Relaxed point defects in K8Bi7SbO24 (R3)

Each is one defect in a periodic cell, named by the atoms that it adds and removes. Nearby atoms may have rearranged, and its site needn't be the most stable one. Unless it was free, the lattice is the bulk crystal's, which may come from another functional.

K in place of one Bi atom (Bi13K17O48Sb2, charge -1, atomic moments summing to 2.5 μB), loosely relaxed in r2SCAN:
80
Lattice="-5.6564 -9.7973 0 -11.3129 0 0 0 -6.5315 -12.182" pbc="T T T"
K -11.367 -9.733 -11.799
K -14.394 -14.693 -11.68
K -8.29 -14.368 -11.744
K -5.592 -10.051 -11.684
O -5.99 -14.688 -10.464
O -4.072 -12.51 -10.47
O -6.966 -11.985 -10.473
O -6.936 -8.363 -10.374
O -9.502 -7.005 -10.37
O -3.008 -6.664 -10.362
O -9.32 -9.993 -10.299
O -9.927 -12.994 -10.211
O -12.367 -11.521 -10.193
O -3.472 -9.525 -10.197
O -12.364 -7.924 -10.213
O -12.429 -14.208 -10.129
K -5.433 -6.49 -9.761
Bi -8.649 -11.653 -9.208
Bi -14.219 -11.275 -9.197
Bi -11.152 -6.512 -9.192
Bi -5.672 -13.048 -9.12
Bi -8.483 -8.43 -9.096
Sb -11.554 -12.919 -8.972
Bi -2.701 -8.063 -8.776
O -7.467 -12.973 -7.994
O -4.661 -11.591 -7.981
O -10.517 -4.847 -8
O -13.192 -12.558 -7.889
O -10.325 -11.805 -7.88
O -7.989 -10.123 -7.907
O -5.553 -4.671 -7.863
O -13.517 -9.828 -7.779
O -10.068 -7.806 -7.846
O -7.236 -7.325 -7.792
O -12.694 -6.74 -7.778
O -4.243 -7.53 -7.641
K -8.203 -5.029 -6.812
K -5.68 -9.548 -6.686
K -3.138 -5.053 -6.738
K -11.238 -9.764 -6.492
K -8.399 -11.56 -5.673
K -14.23 -11.474 -5.66
K -5.677 -6.512 -5.695
K -11.231 -6.369 -5.618
O -8.982 -6.578 -4.319
O -3.432 -6.508 -4.276
O -6.853 -4.567 -4.321
O -12.55 -4.506 -4.332
O -9.647 -3.681 -4.349
O -3.99 -3.6 -4.307
O -11.965 -11.323 -4.217
O -6.216 -11.28 -4.244
O -15.305 -9.584 -4.198
O -9.58 -9.593 -4.205
O -6.587 -8.522 -4.206
O -12.343 -8.415 -4.192
Bi -11.334 -3.224 -3.159
Bi -14.156 -8.174 -3.112
Bi -8.387 -8.227 -3.126
Bi -5.708 -3.236 -3.138
Sb -5.605 -9.813 -3.003
Bi -8.515 -4.932 -3.033
Bi -2.866 -4.879 -3.008
Bi -11.289 -9.766 -2.903
O -7.244 -9.54 -1.883
O -4.563 -8.538 -1.879
O -7.842 -6.574 -1.881
O -10.272 -4.6 -1.88
O -4.597 -4.543 -1.855
O -7.376 -3.589 -1.854
O -1.695 -3.527 -1.856
O -10.691 -1.598 -1.912
O -10.06 -8.463 -1.769
O -13.65 -6.544 -1.803
O -5.109 -1.679 -1.774
O -13.031 -9.397 -1.748
K -5.59 -6.551 -0.561
K -11.422 -6.542 -0.37
K -8.461 -1.676 -0.439
K -2.809 -1.587 -0.419

Bi in place of one O atom (Bi15K16O47Sb2, charge +1), loosely relaxed in r2SCAN:
80
Lattice="-5.6564 -9.7973 0 -11.3129 0 0 0 -6.5315 -12.182" pbc="T T T"
Bi -8.586 -11.341 -11.909
K -8.562 -14.829 -11.651
K -14.137 -14.753 -11.639
K -11.614 -9.667 -11.606
K -5.544 -9.706 -11.594
O -6.91 -11.836 -10.69
O -9.064 -9.655 -10.671
O -15.394 -12.768 -10.575
O -3.296 -9.646 -10.49
O -6.983 -7.816 -10.426
O -1.339 -7.653 -10.441
O -4.083 -6.89 -10.379
O -9.74 -6.813 -10.407
O -6.429 -14.549 -10.284
O -10.256 -12.47 -10.306
O -11.961 -14.535 -10.111
Bi -13.902 -11.45 -9.484
Bi -5.767 -6.608 -9.207
Bi -11.474 -6.461 -9.218
Bi -5.52 -13.02 -9.126
Bi -2.918 -8.176 -9.051
Bi -8.646 -8.072 -9.111
Bi -8.478 -11.415 -8.798
Sb -11.141 -13.305 -8.745
O -15.523 -11.709 -8.117
O -13.459 -9.798 -8.016
O -4.756 -8.019 -7.984
O -10.449 -7.913 -8.036
O -7.488 -6.708 -7.977
O -10.679 -4.937 -7.973
O -12.729 -12.724 -7.894
O -1.83 -6.742 -7.916
O -4.915 -5.149 -7.89
O -6.948 -12.498 -7.704
O -8.121 -9.555 -7.737
O -10.01 -12.292 -7.502
K -11.266 -9.989 -6.605
K -5.697 -10.025 -6.604
K -8.496 -4.733 -6.604
K -2.737 -4.734 -6.507
K -14.128 -11.359 -5.761
K -11.358 -6.597 -5.692
K -5.735 -6.607 -5.678
K -8.498 -11.444 -5.455
O -12.487 -8.547 -4.293
O -9.07 -6.579 -4.279
O -12.021 -11.423 -4.157
O -6.308 -11.332 -4.155
O -15.405 -9.633 -4.197
O -9.683 -9.528 -4.233
O -6.666 -8.553 -4.16
O -3.507 -6.501 -4.248
O -12.525 -4.644 -4.187
O -6.865 -4.608 -4.165
O -9.661 -3.58 -4.229
O -3.989 -3.569 -4.141
Bi -14.237 -8.201 -3.144
Bi -8.458 -8.239 -3.084
Bi -11.417 -3.255 -3.058
Sb -5.673 -9.848 -2.957
Bi -8.6 -4.952 -3.035
Bi -5.737 -3.27 -2.995
Bi -11.366 -9.78 -2.948
Bi -2.92 -4.922 -2.906
O -7.301 -9.518 -1.831
O -13.021 -9.298 -1.761
O -4.558 -8.649 -1.839
O -10.117 -8.528 -1.773
O -13.748 -6.606 -1.769
O -10.295 -4.607 -1.76
O -10.817 -1.633 -1.827
O -8.032 -6.561 -1.748
O -4.668 -4.572 -1.728
O -1.753 -3.583 -1.742
O -5.252 -1.657 -1.712
O -7.516 -3.726 -1.601
K -11.515 -6.749 -0.462
K -5.601 -6.715 -0.522
K -2.932 -1.559 -0.496
K -8.574 -1.39 -0.545

Bi in place of one O atom (Bi15K16O47Sb2, charge +3), loosely relaxed in r2SCAN:
80
Lattice="-5.6564 -9.7973 0 -11.3129 0 0 0 -6.5315 -12.182" pbc="T T T"
K -5.549 -9.96 -11.846
K -11.307 -9.75 -11.763
K -14.101 -14.638 -11.666
K -8.267 -14.634 -11.743
O -8.855 -9.842 -10.592
O -6.75 -11.827 -10.366
O -3.267 -9.768 -10.409
O -6.412 -7.932 -10.43
O -9.337 -6.919 -10.352
O -11.908 -14.574 -10.26
O -9.686 -12.923 -10.294
O -15.254 -12.733 -10.321
O -12.243 -11.762 -10.286
O -12.373 -7.737 -10.334
O -3.783 -6.693 -10.293
O -6.087 -14.669 -10.179
Bi -8.151 -8.251 -9.379
Bi -8.534 -11.488 -9.279
Bi -14.041 -11.446 -9.213
Bi -2.708 -8.147 -9.227
Bi -5.535 -6.431 -9.186
Sb -11.295 -13.065 -9.074
Bi -5.602 -12.958 -8.963
Bi -11.081 -6.48 -9.021
O -12.936 -12.789 -7.978
O -10.225 -11.791 -8.003
O -7.238 -6.933 -7.991
O -4.402 -11.534 -7.922
O -13.461 -9.776 -7.88
O -8.33 -9.716 -7.939
O -4.402 -7.837 -7.865
O -5.047 -4.821 -7.918
O -7.327 -12.413 -7.816
O -10.807 -4.698 -7.654
O -13.038 -7.125 -7.528
K -10.957 -9.681 -6.747
K -8.408 -4.936 -6.66
K -2.684 -4.728 -6.72
K -6.021 -9.888 -6.615
Bi -14.177 -8.321 -6.111
K -14.055 -11.743 -5.62
K -5.749 -6.301 -5.563
K -8.578 -11.553 -5.548
K -11.174 -6.326 -5.44
O -11.749 -11.309 -4.422
O -9.521 -9.383 -4.417
O -12.508 -8.532 -4.427
O -3.323 -6.72 -4.412
O -8.846 -6.49 -4.37
O -6.982 -4.383 -4.402
O -4.05 -3.808 -4.439
O -1.276 -4.529 -4.345
O -9.739 -3.73 -4.347
O -6.278 -11.283 -4.232
O -15.23 -9.666 -4.157
O -6.468 -8.485 -4.222
Bi -8.306 -8.132 -3.188
Bi -5.693 -3.244 -3.225
Bi -11.153 -9.775 -3.1
Bi -11.383 -3.233 -3.146
Sb -5.614 -9.841 -3.007
Bi -14.124 -8.25 -2.965
Bi -8.524 -4.868 -2.988
Bi -2.881 -4.907 -3.048
O -4.655 -4.662 -1.967
O -4.956 -1.688 -1.977
O -7.243 -9.48 -1.924
O -10.035 -8.434 -1.94
O -13.607 -6.554 -1.852
O -7.84 -6.523 -1.858
O -7.338 -3.496 -1.894
O -1.759 -3.548 -1.881
O -10.75 -1.612 -1.906
O -12.834 -9.421 -1.833
O -4.521 -8.623 -1.818
O -10.277 -4.554 -1.849
K -8.482 -1.573 -0.614
K -11.257 -6.589 -0.466
K -2.785 -1.534 -0.524
K -5.587 -6.617 -0.442

Bi in place of one O atom (Bi15K16O47Sb2, charge +5), loosely relaxed in r2SCAN:
80
Lattice="-5.6564 -9.7973 0 -11.3129 0 0 0 -6.5315 -12.182" pbc="T T T"
K -8.414 -15.076 -11.753
K -14.066 -14.789 -11.62
K -11.507 -9.664 -11.591
K -5.52 -9.642 -11.63
O -6.881 -11.833 -10.493
O -9.73 -6.923 -10.452
O -6.275 -14.572 -10.358
O -15.196 -12.776 -10.377
O -8.99 -9.928 -10.447
O -3.255 -9.76 -10.407
O -6.93 -7.811 -10.383
O -1.335 -7.699 -10.417
O -4.058 -6.996 -10.376
O -11.663 -14.536 -10.341
O -12.226 -11.871 -10.219
Bi -14.093 -11.39 -9.227
Bi -5.689 -6.551 -9.181
Bi -11.421 -6.512 -9.231
Bi -5.535 -13.091 -9.085
Bi -8.578 -8.038 -9.097
Bi -8.279 -11.288 -9.006
Bi -2.88 -8.16 -9.013
Sb -11.531 -13.193 -8.922
O -10.085 -12.024 -8.309
O -4.515 -11.635 -7.998
O -10.338 -7.908 -7.999
O -7.437 -6.683 -7.984
O -13.065 -12.738 -7.859
O -7.254 -12.65 -7.86
O -13.539 -9.835 -7.897
O -4.633 -7.831 -7.868
O -1.739 -6.785 -7.901
O -10.707 -4.969 -7.94
O -5.213 -4.891 -7.856
O -7.967 -9.669 -7.826
K -11.262 -9.928 -6.557
K -8.552 -4.868 -6.52
K -2.883 -4.884 -6.511
K -5.628 -9.808 -6.426
K -14.151 -11.417 -5.606
K -11.331 -6.612 -5.631
K -5.753 -6.539 -5.592
K -8.436 -11.436 -5.535
O -12.5 -8.541 -4.284
O -8.92 -6.601 -4.301
O -3.472 -6.532 -4.265
O -11.931 -11.368 -4.194
O -9.646 -9.534 -4.234
O -12.458 -4.693 -4.185
O -6.783 -4.478 -4.182
O -9.661 -3.616 -4.224
O -3.864 -3.567 -4.205
O -6.312 -11.356 -4.115
O -15.399 -9.676 -4.143
O -6.599 -8.546 -4.093
Bi -8.409 -8.284 -3.086
Bi -14.253 -8.234 -3.117
Bi -8.498 -4.944 -3.134
Bi -11.405 -3.282 -3.05
Bi -5.564 -3.168 -3.073
Sb -5.655 -9.898 -2.894
Bi -11.339 -9.704 -2.941
Bi -2.872 -4.971 -2.936
O -7.314 -9.587 -1.811
O -4.539 -8.734 -1.766
O -10.082 -8.389 -1.809
O -4.606 -4.467 -1.759
O -10.791 -1.712 -1.791
O -12.979 -9.268 -1.732
O -13.92 -6.634 -1.715
O -7.89 -6.492 -1.722
O -10.112 -4.665 -1.716
O -12.953 -3.761 -1.692
O -5.206 -1.594 -1.721
O -7.498 -3.779 -1.503
K -11.641 -6.622 -0.592
K -8.515 -1.411 -0.57
K -5.357 -6.659 -0.532
K -2.856 -1.756 -0.547
Bi -8.527 -5.013 -0.142

Bi in place of one O atom (Bi15K16O47Sb2, charge +2, atomic moments summing to 0.9 μB), loosely relaxed in r2SCAN:
80
Lattice="-5.6564 -9.7973 0 -11.3129 0 0 0 -6.5315 -12.182" pbc="T T T"
Bi -8.595 -11.345 -12.045
K -8.555 -14.853 -11.646
K -14.169 -14.711 -11.635
K -5.528 -9.741 -11.575
K -11.621 -9.626 -11.62
O -4.132 -12.684 -10.604
O -7.012 -11.811 -10.584
O -9.08 -9.759 -10.587
O -3.271 -9.647 -10.491
O -6.988 -7.825 -10.434
O -1.353 -7.639 -10.442
O -4.093 -6.901 -10.38
O -9.755 -6.826 -10.432
O -6.406 -14.544 -10.305
O -10.121 -12.524 -10.243
O -11.956 -14.522 -10.106
Bi -13.917 -11.441 -9.463
Bi -5.765 -6.618 -9.207
Bi -11.481 -6.462 -9.226
Bi -5.524 -13.023 -9.132
Bi -8.65 -8.062 -9.134
Bi -2.919 -8.176 -9.046
Bi -8.508 -11.417 -8.903
Sb -11.144 -13.319 -8.729
O -15.537 -11.739 -8.091
O -13.483 -9.805 -8.003
O -4.757 -8.017 -7.981
O -10.434 -7.914 -8.044
O -7.487 -6.728 -7.976
O -10.688 -4.937 -7.978
O -12.707 -12.703 -7.871
O -1.823 -6.748 -7.913
O -4.919 -5.149 -7.873
O -7.036 -12.503 -7.789
O -8.093 -9.62 -7.842
O -9.995 -12.227 -7.552
K -11.289 -9.966 -6.585
K -5.694 -10.019 -6.594
K -8.495 -4.733 -6.611
K -2.732 -4.75 -6.487
K -14.133 -11.355 -5.737
K -11.356 -6.598 -5.682
K -5.722 -6.612 -5.66
K -8.485 -11.435 -5.475
O -12.485 -8.551 -4.288
O -9.055 -6.591 -4.287
O -12.015 -11.424 -4.156
O -15.405 -9.624 -4.189
O -9.68 -9.537 -4.226
O -6.666 -8.552 -4.152
O -3.488 -6.496 -4.247
O -12.507 -4.644 -4.174
O -6.852 -4.597 -4.159
O -9.667 -3.579 -4.231
O -6.309 -11.325 -4.146
O -3.967 -3.563 -4.145
Bi -8.456 -8.25 -3.078
Bi -14.233 -8.197 -3.137
Bi -8.6 -4.954 -3.069
Bi -11.419 -3.243 -3.05
Bi -5.709 -3.26 -3.003
Bi -11.367 -9.778 -2.942
Sb -5.666 -9.843 -2.946
Bi -2.91 -4.924 -2.9
O -7.289 -9.505 -1.814
O -4.55 -8.647 -1.828
O -10.109 -8.53 -1.766
O -13.755 -6.602 -1.755
O -10.805 -1.632 -1.818
O -13.012 -9.282 -1.747
O -8.049 -6.538 -1.736
O -10.271 -4.6 -1.745
O -4.671 -4.569 -1.73
O -1.746 -3.586 -1.732
O -5.271 -1.659 -1.699
O -7.526 -3.737 -1.583
K -11.514 -6.761 -0.472
K -5.619 -6.722 -0.545
K -2.944 -1.558 -0.509
K -8.554 -1.382 -0.541

Bi in place of one O atom (Bi15K16O47Sb2, charge +4, atomic moments summing to 0.8 μB), loosely relaxed in r2SCAN:
80
Lattice="-5.6564 -9.7973 0 -11.3129 0 0 0 -6.5315 -12.182" pbc="T T T"
K -5.554 -9.887 -11.874
K -8.401 -14.64 -11.827
K -11.303 -9.807 -11.796
K -14.1 -14.721 -11.635
O -8.917 -9.784 -10.518
O -3.291 -9.84 -10.401
O -6.508 -7.869 -10.444
O -11.882 -14.588 -10.267
O -6.249 -14.565 -10.26
O -9.679 -12.899 -10.312
O -15.256 -12.794 -10.313
O -12.24 -11.784 -10.283
O -6.732 -11.693 -10.335
O -12.39 -7.825 -10.343
O -3.78 -6.77 -10.299
O -9.431 -6.86 -10.071
Bi -8.543 -11.482 -9.266
Bi -8.16 -8.256 -9.274
Bi -14.027 -11.507 -9.201
Bi -2.756 -8.236 -9.204
Bi -5.524 -6.444 -9.182
Sb -11.275 -13.081 -9.078
Bi -11.316 -6.394 -9.125
Bi -5.627 -12.927 -9.003
O -12.909 -12.82 -7.967
O -10.209 -11.822 -7.988
O -4.386 -11.632 -7.889
O -13.496 -9.821 -7.857
O -8.306 -9.763 -7.877
O -7.178 -6.972 -7.926
O -5.021 -4.836 -7.931
O -7.329 -12.477 -7.834
O -4.388 -7.833 -7.837
O -10.842 -4.8 -7.735
O -12.956 -7.126 -7.632
K -10.986 -9.758 -6.701
K -8.423 -4.955 -6.688
K -2.716 -4.74 -6.684
K -5.96 -9.884 -6.619
Bi -14.138 -8.288 -6.025
K -14.051 -11.751 -5.605
K -5.749 -6.289 -5.551
K -8.524 -11.537 -5.547
K -11.142 -6.315 -5.412
O -11.763 -11.278 -4.407
O -9.517 -9.39 -4.414
O -12.491 -8.491 -4.404
O -3.301 -6.7 -4.413
O -8.804 -6.495 -4.399
O -6.975 -4.353 -4.423
O -9.741 -3.768 -4.385
O -4.04 -3.772 -4.438
O -6.216 -11.278 -4.27
O -1.271 -4.515 -4.348
O -15.191 -9.577 -4.229
O -6.452 -8.484 -4.245
Bi -8.29 -8.135 -3.21
Bi -11.351 -3.227 -3.165
Bi -5.693 -3.224 -3.232
Bi -11.139 -9.766 -3.081
Sb -5.594 -9.83 -3.04
Bi -8.505 -4.872 -3.012
Bi -2.871 -4.858 -3.039
Bi -14.106 -8.213 -2.935
O -7.227 -9.494 -1.957
O -4.645 -4.629 -1.967
O -4.96 -1.677 -1.964
O -10.682 -1.594 -1.954
O -10.024 -8.41 -1.949
O -7.828 -6.526 -1.88
O -10.256 -4.551 -1.869
O -7.336 -3.495 -1.905
O -1.724 -3.513 -1.887
O -12.829 -9.406 -1.818
O -4.513 -8.625 -1.834
O -13.625 -6.513 -1.832
K -8.459 -1.592 -0.582
K -11.283 -6.571 -0.485
K -5.596 -6.587 -0.469
K -2.773 -1.532 -0.539

Bi in place of one K atom (Bi15K15O48Sb2, charge +2), loosely relaxed in r2SCAN:
80
Lattice="-5.6564 -9.7973 0 -11.3129 0 0 0 -6.5315 -12.182" pbc="T T T"
K -11.328 -9.757 -11.696
K -14.078 -14.773 -11.637
K -8.531 -14.749 -11.641
K -5.656 -9.713 -11.619
O -6.053 -14.644 -10.649
O -4.014 -12.631 -10.625
O -6.839 -11.914 -10.642
O -9.039 -9.776 -10.408
O -3.351 -9.715 -10.396
O -12.521 -7.83 -10.406
O -9.561 -6.95 -10.407
O -11.924 -14.564 -10.256
O -9.751 -12.88 -10.322
O -12.281 -11.784 -10.326
O -6.828 -7.808 -10.321
O -3.977 -6.87 -10.325
Bi -5.633 -13.042 -9.264
Bi -8.543 -11.486 -9.312
Bi -14.082 -11.411 -9.305
Bi -11.295 -6.538 -9.315
Sb -11.328 -13.06 -9.059
Bi -5.682 -6.474 -9.144
Bi -8.476 -8.196 -9.032
Bi -2.84 -8.135 -9.031
O -7.367 -12.763 -8.089
O -4.488 -11.729 -8.081
O -10.698 -4.902 -8.106
O -13.004 -12.75 -8.013
O -10.224 -11.785 -7.998
O -7.906 -9.925 -7.959
O -1.644 -6.747 -7.973
O -13.571 -9.836 -7.921
O -10.241 -7.821 -7.94
O -5.124 -4.808 -7.911
O -4.547 -7.759 -7.838
O -7.338 -6.855 -7.838
K -11.288 -9.829 -6.588
K -5.649 -9.821 -6.585
K -2.84 -4.871 -6.6
K -8.51 -4.842 -6.601
K -8.488 -11.485 -5.675
K -14.138 -11.399 -5.666
K -11.299 -6.519 -5.664
K -5.665 -6.503 -5.612
O -11.914 -11.381 -4.22
O -6.288 -11.269 -4.158
O -9.604 -9.541 -4.234
O -12.39 -8.492 -4.232
O -6.639 -8.519 -4.169
O -3.374 -6.507 -4.249
O -12.465 -4.572 -4.229
O -6.859 -4.585 -4.239
O -9.584 -3.556 -4.219
O -9.082 -6.509 -4.1
O -3.916 -3.598 -4.117
O -15.349 -9.594 -4.042
Bi -14.133 -8.176 -3.092
Bi -8.428 -8.228 -3.09
Bi -5.703 -3.264 -3.082
Bi -11.329 -3.194 -3.086
Bi -11.293 -9.792 -2.936
Sb -5.685 -9.789 -2.931
Bi -8.502 -4.86 -2.913
Bi -2.797 -4.934 -2.919
O -7.292 -9.481 -1.804
O -13.056 -9.449 -1.775
O -10.084 -8.471 -1.773
O -4.714 -8.294 -1.846
O -7.613 -6.574 -1.781
O -4.708 -4.843 -1.807
O -10.222 -4.518 -1.763
O -1.686 -3.571 -1.763
O -5.082 -1.704 -1.778
O -10.762 -1.528 -1.817
O -13.632 -6.608 -1.736
O -7.31 -3.595 -1.732
Bi -5.655 -6.57 -0.685
K -11.336 -6.534 -0.411
K -8.504 -1.656 -0.432
K -2.821 -1.585 -0.424

Sb in place of one O atom (Bi14K16O47Sb3, charge +1), loosely relaxed in r2SCAN:
80
Lattice="-5.6564 -9.7973 0 -11.3129 0 0 0 -6.5315 -12.182" pbc="T T T"
K -13.913 -14.858 -11.684
K -11.232 -9.704 -11.681
K -5.917 -9.741 -11.674
O -8.852 -9.56 -10.6
O -15.238 -13.015 -10.477
O -6.852 -7.58 -10.472
O -9.654 -6.875 -10.486
O -3.656 -9.574 -10.405
O -6.667 -14.769 -10.286
O -6.615 -11.863 -10.347
O -12.565 -7.929 -10.265
O -3.827 -6.527 -10.176
O -11.812 -14.379 -10.069
O -11.013 -11.816 -10.051
Bi -13.986 -11.394 -9.459
Bi -8.625 -11.355 -9.425
Bi -11.299 -6.606 -9.291
Bi -5.755 -6.438 -9.156
Sb -8.309 -14.555 -9.114
Bi -5.449 -13.025 -9.116
Bi -8.496 -8.127 -9.14
Bi -2.997 -8.2 -9.05
Sb -11.264 -13.082 -8.617
O -10.53 -5.039 -8.15
O -1.974 -6.361 -8.093
O -7.223 -13.27 -7.95
O -4.309 -11.698 -8.034
O -8.009 -9.822 -8.006
O -10.34 -7.942 -8.014
O -4.754 -7.851 -7.951
O -13.574 -9.69 -7.89
O -7.467 -6.752 -7.93
O -12.889 -12.604 -7.785
O -5.061 -5.01 -7.73
O -9.899 -12.247 -7.567
K -11.271 -10.042 -6.682
K -5.68 -9.912 -6.64
K -8.484 -4.739 -6.547
K -3.017 -4.723 -6.036
K -14.167 -11.34 -5.671
K -11.304 -6.556 -5.659
K -8.444 -11.293 -5.613
K -5.805 -6.62 -5.589
O -9.799 -9.375 -4.446
O -6.755 -8.686 -4.37
O -8.947 -6.433 -4.423
O -11.931 -11.344 -4.282
O -12.625 -8.431 -4.33
O -6.704 -4.536 -4.251
O -9.577 -3.587 -4.269
O -6.253 -11.429 -4.244
O -15.469 -9.571 -4.235
O -3.629 -6.396 -4.089
O -12.484 -4.718 -4.09
O -3.771 -3.38 -3.986
Bi -8.504 -8.169 -3.313
Sb -5.765 -9.874 -3.053
Bi -11.428 -9.673 -3.063
Bi -14.349 -8.167 -3.104
Bi -11.3 -3.295 -3.072
Bi -8.42 -4.887 -3.014
Bi -5.64 -3.148 -3.048
Bi -2.855 -4.885 -2.742
O -7.486 -9.618 -2.061
O -10.233 -8.277 -2.013
O -7.823 -6.629 -1.963
O -13.142 -9.397 -1.861
O -4.773 -8.569 -1.911
O -10.849 -1.585 -1.87
O -10.121 -4.554 -1.794
O -7.335 -3.535 -1.818
O -5.18 -1.474 -1.8
O -13.76 -6.644 -1.671
O -4.569 -4.382 -1.633
O -12.854 -3.692 -1.613
K -8.567 -1.578 -0.631
K -5.57 -6.517 -0.489
K -2.908 -1.756 -0.519
K -11.407 -6.422 -0.446
K -8.524 -8.315 -0.043

Sb in place of one O atom (Bi14K16O47Sb3, charge +3), loosely relaxed in r2SCAN:
80
Lattice="-5.6564 -9.7973 0 -11.3129 0 0 0 -6.5315 -12.182" pbc="T T T"
Sb -11.223 -16.123 -12.063
K -14.416 -14.658 -11.696
K -5.639 -9.895 -11.663
K -11.212 -9.712 -11.652
K -8.17 -14.674 -11.641
O -11.754 -14.577 -10.814
O -4.115 -6.914 -10.77
O -3.331 -9.7 -10.456
O -12.445 -7.716 -10.477
O -5.911 -14.589 -10.444
O -9.66 -12.872 -10.433
O -15.301 -12.58 -10.446
O -12.251 -11.758 -10.432
O -6.76 -11.805 -10.327
O -8.842 -9.732 -10.24
O -9.381 -6.937 -10.065
Sb -11.312 -13.129 -9.32
Bi -14.026 -11.397 -9.297
Bi -8.509 -11.595 -9.188
Bi -2.786 -8.128 -9.177
Bi -11.313 -6.449 -9.215
Bi -5.926 -6.702 -9.068
Bi -5.547 -13.005 -9.028
Bi -8.791 -8.369 -8.622
O -12.99 -12.938 -8.247
O -5.261 -4.933 -8.199
O -10.279 -11.971 -8.067
O -1.816 -6.594 -8.12
O -13.429 -9.788 -8.036
O -4.477 -7.821 -7.995
O -7.339 -12.812 -7.902
O -4.375 -11.663 -7.923
O -10.668 -4.928 -7.89
O -10.613 -7.949 -7.813
O -8.164 -10.086 -7.656
O -7.465 -7.223 -7.539
K -3.053 -4.853 -6.62
K -11.312 -10.097 -6.538
K -5.707 -9.775 -6.539
K -8.414 -4.847 -6.514
K -14.18 -11.366 -5.654
K -5.622 -6.552 -5.573
K -11.438 -6.501 -5.622
K -8.475 -11.521 -5.494
O -11.891 -11.479 -4.255
O -12.476 -8.559 -4.28
O -3.357 -6.5 -4.293
O -12.476 -4.486 -4.308
O -9.558 -3.563 -4.273
O -6.276 -11.239 -4.188
O -15.4 -9.57 -4.179
O -6.664 -8.462 -4.152
O -6.802 -4.689 -4.179
O -3.942 -3.656 -4.245
O -9.64 -9.456 -4.09
O -9.182 -6.498 -4.137
Bi -14.235 -8.182 -3.107
Bi -8.403 -8.119 -3.05
Bi -5.629 -3.325 -3.057
Bi -11.298 -3.165 -3.136
Bi -11.403 -9.844 -3.035
Sb -5.683 -9.764 -2.954
Bi -2.767 -4.917 -2.967
Bi -8.497 -4.851 -2.921
O -4.632 -8.481 -1.855
O -13.075 -9.471 -1.776
O -7.341 -9.467 -1.833
O -13.615 -6.629 -1.807
O -12.85 -3.695 -1.77
O -5.125 -1.612 -1.759
O -10.836 -1.515 -1.831
O -8.024 -6.551 -1.698
O -4.449 -4.492 -1.74
O -10.105 -4.283 -1.738
O -7.261 -3.586 -1.741
O -10.296 -8.682 -1.415
K -11.319 -6.215 -0.631
K -2.673 -1.746 -0.592
K -5.651 -6.447 -0.524
K -8.632 -1.715 -0.492

Sb in place of one O atom (Bi14K16O47Sb3, charge +5), loosely relaxed in r2SCAN:
80
Lattice="-5.6564 -9.7973 0 -11.3129 0 0 0 -6.5315 -12.182" pbc="T T T"
Sb -11.392 -16.291 -12.151
K -11.477 -9.756 -11.663
K -14.526 -14.843 -11.575
K -8.244 -14.637 -11.609
K -5.699 -9.979 -11.59
O -6.829 -7.581 -10.914
O -11.848 -14.833 -10.822
O -4.256 -6.907 -10.786
O -9.115 -9.955 -10.543
O -3.302 -9.858 -10.475
O -6.828 -11.967 -10.389
O -5.919 -14.713 -10.315
O -15.318 -12.757 -10.318
O -12.289 -11.859 -10.313
O -1.279 -7.693 -10.334
O -9.717 -12.939 -10.24
Bi -5.795 -6.51 -9.253
Bi -14.07 -11.523 -9.212
Bi -8.542 -11.449 -9.243
Bi -8.785 -8.175 -9.231
Bi -2.915 -8.309 -9.145
Sb -11.265 -12.967 -9.037
Bi -5.658 -12.984 -8.961
Bi -11.707 -6.398 -8.9
O -4.747 -7.997 -8.223
O -5.12 -4.871 -8.175
O -7.389 -6.834 -8.059
O -12.956 -12.904 -8.016
O -13.5 -9.871 -7.973
O -8.128 -9.731 -8.016
O -10.24 -11.773 -7.915
O -4.407 -11.707 -7.865
O -10.525 -7.741 -7.932
O -2.173 -6.747 -7.915
O -7.389 -12.538 -7.83
O -11.067 -4.841 -7.643
K -5.818 -9.849 -6.594
K -8.587 -4.934 -6.566
K -11.287 -9.827 -6.514
K -2.941 -4.676 -6.505
K -5.632 -6.568 -5.734
K -14.107 -11.396 -5.611
K -8.526 -11.332 -5.591
K -11.447 -6.584 -5.461
O -6.825 -4.715 -4.26
O -12.489 -4.542 -4.268
O -9.575 -3.583 -4.293
O -6.27 -11.259 -4.208
O -6.577 -8.486 -4.176
O -9.109 -6.545 -4.224
O -3.458 -6.465 -4.195
O -3.891 -3.539 -4.181
O -15.319 -9.616 -4.068
O -11.857 -11.444 -4.037
O -9.662 -9.439 -4.019
O -12.53 -8.567 -4.037
Bi -8.314 -8.12 -3.102
Bi -5.657 -3.446 -3.101
Bi -11.313 -3.187 -3.147
Bi -14.318 -8.118 -3.003
Bi -8.535 -4.892 -2.975
Bi -11.354 -9.804 -2.874
Sb -5.674 -9.82 -2.944
Bi -2.769 -4.892 -2.911
O -7.344 -9.486 -1.857
O -4.657 -8.537 -1.768
O -10.154 -4.37 -1.783
O -7.24 -3.691 -1.78
O -1.57 -3.646 -1.763
O -10.875 -1.56 -1.812
O -13.634 -6.622 -1.716
O -8.03 -6.571 -1.738
O -4.469 -4.472 -1.711
O -12.889 -9.446 -1.348
O -10.328 -8.685 -1.289
O -5.295 -1.444 -1.306
K -8.653 -1.942 -0.611
K -2.718 -1.705 -0.562
K -5.669 -6.461 -0.483
K -11.283 -6.276 -0.461
